Relaxed crystal structures

ScRh2PdB (Pmma), relaxed in r2SCAN:
{"group": "Pmma", "cell": {"a": 5.85, "b": 4.104, "c": 5.82}, "sites": [["Sc", "2f", 0.25, 0.5, 0.7333], ["Pd", "2a", 0, 0, 0], ["Rh", "2c", 0, 0, 0.5], ["Rh", "2f", 0.25, 0.5, 0.2513], ["B", "2e", 0.25, 0, 0.2541]]}

ScNiRh2B (Pmma), relaxed in r2SCAN:
{"group": "Pmma", "cell": {"a": 5.706, "b": 4.081, "c": 5.574}, "sites": [["Sc", "2f", 0.25, 0.5, 0.7427], ["Ni", "2a", 0, 0, 0], ["Rh", "2c", 0, 0, 0.5], ["Rh", "2f", 0.25, 0.5, 0.2339], ["B", "2e", 0.25, 0, 0.2322]]}

Sc2Rh5AgB2 (Cmmm), relaxed in r2SCAN:
{"group": "Cmmm", "cell": {"a": 8.318, "b": 8.247, "c": 4.108}, "sites": [["Ag", "2a", 0, 0, 0], ["Rh", "2b", 0.5, 0, 0], ["B", "4g", 0.2561, 0, 0], ["Rh", "4e", 0.25, 0.25, 0], ["Rh", "4h", 0.251, 0, 0.5], ["Sc", "4j", 0, 0.2665, 0.5]]}

MgRh2B2 (Fddd), relaxed in r2SCAN:
{"group": "Fddd", "origin": 2, "cell": {"a": 5.283, "b": 9.15, "c": 11.054}, "sites": [["Mg", "8a", 0.125, 0.125, 0.125], ["Rh", "16g", 0.125, 0.125, 0.5008], ["B", "16f", 0.125, 0.4476, 0.125]]}

Na2Rh3CuB4 (C222), relaxed in r2SCAN:
{"group": "C222", "cell": {"a": 5.714, "b": 9.124, "c": 10.53}, "sites": [["Na", "2a", 0, 0, 0], ["Na", "2c", 0.5, 0, 0.5], ["Na", "4k", 0.25, 0.25, 0.2441], ["Cu", "4i", 0, 0, 0.3793], ["Rh", "4j", 0, 0.5, 0.1313], ["Rh", "4k", 0.25, 0.25, 0.6205], ["Rh", "4k", 0.25, 0.25, 0.8798], ["B", "4g", 0, 0.3256, 0], ["B", "4h", 0, 0.1923, 0.5], ["B", "8l", 0.254, 0.578, 0.2477]]}

Na2Rh3PtB4 (C222), relaxed in r2SCAN:
{"group": "C222", "cell": {"a": 5.844, "b": 9.143, "c": 10.554}, "sites": [["Na", "2a", 0, 0, 0], ["Na", "2c", 0.5, 0, 0.5], ["Na", "4k", 0.25, 0.25, 0.2425], ["Pt", "4i", 0, 0, 0.3693], ["Rh", "4j", 0, 0.5, 0.129], ["Rh", "4k", 0.25, 0.25, 0.622], ["Rh", "4k", 0.25, 0.25, 0.8823], ["B", "4g", 0, 0.3237, 0], ["B", "4h", 0, 0.1854, 0.5], ["B", "8l", 0.2509, 0.575, 0.2451]]}

Na2Rh3PdB4 (C222), relaxed in r2SCAN:
{"group": "C222", "cell": {"a": 5.852, "b": 9.16, "c": 10.52}, "sites": [["Na", "2a", 0, 0, 0], ["Na", "2c", 0.5, 0, 0.5], ["Na", "4k", 0.25, 0.25, 0.2437], ["Pd", "4i", 0, 0, 0.3706], ["Rh", "4j", 0, 0.5, 0.1294], ["Rh", "4k", 0.25, 0.25, 0.6208], ["Rh", "4k", 0.25, 0.25, 0.8815], ["B", "4g", 0, 0.3228, 0], ["B", "4h", 0, 0.1905, 0.5], ["B", "8l", 0.2445, 0.5783, 0.2469]]}

Na2Rh3PdB4 (C222), relaxed in r2SCAN:
{"group": "C222", "cell": {"a": 9.157, "b": 10.527, "c": 5.846}, "sites": [["Na", "2a", 0, 0, 0], ["Na", "2c", 0.5, 0, 0.5], ["Na", "4k", 0.25, 0.25, 0.2478], ["Pd", "4g", 0, 0.3711, 0], ["Rh", "4h", 0, 0.1297, 0.5], ["Rh", "8l", 0.2479, 0.6197, 0.2509], ["B", "4e", 0.3101, 0, 0], ["B", "4f", 0.1771, 0, 0.5], ["B", "8l", 0.5782, 0.2517, 0.2561]]}

Na2NiRh3B4 (C222), relaxed in r2SCAN:
{"group": "C222", "cell": {"a": 5.76, "b": 8.981, "c": 10.356}, "sites": [["Na", "2a", 0, 0, 0], ["Na", "2c", 0.5, 0, 0.5], ["Na", "4k", 0.25, 0.25, 0.2536], ["Ni", "4i", 0, 0, 0.3784], ["Rh", "4j", 0, 0.5, 0.1335], ["Rh", "4k", 0.25, 0.25, 0.6189], ["Rh", "4k", 0.25, 0.25, 0.8791], ["B", "4g", 0, 0.3238, 0], ["B", "4h", 0, 0.1773, 0.5], ["B", "8l", 0.2619, 0.5716, 0.2507]]}

CaRh2SiB (Cmcm), relaxed in r2SCAN:
{"group": "Cmcm", "cell": {"a": 3.918, "b": 11.016, "c": 7.218}, "sites": [["Ca", "4c", 0, 0.5501, 0.25], ["Rh", "8f", 0, 0.8324, 0.0573], ["Si", "4c", 0, 0.2717, 0.25], ["B", "4a", 0, 0, 0]]}

YRh2GaB (Cmcm), relaxed in r2SCAN:
{"group": "Cmcm", "cell": {"a": 3.913, "b": 11.133, "c": 7.392}, "sites": [["Y", "4c", 0, 0.5498, 0.25], ["Rh", "8f", 0, 0.8356, 0.0582], ["Ga", "4c", 0, 0.269, 0.25], ["B", "4a", 0, 0, 0]]}
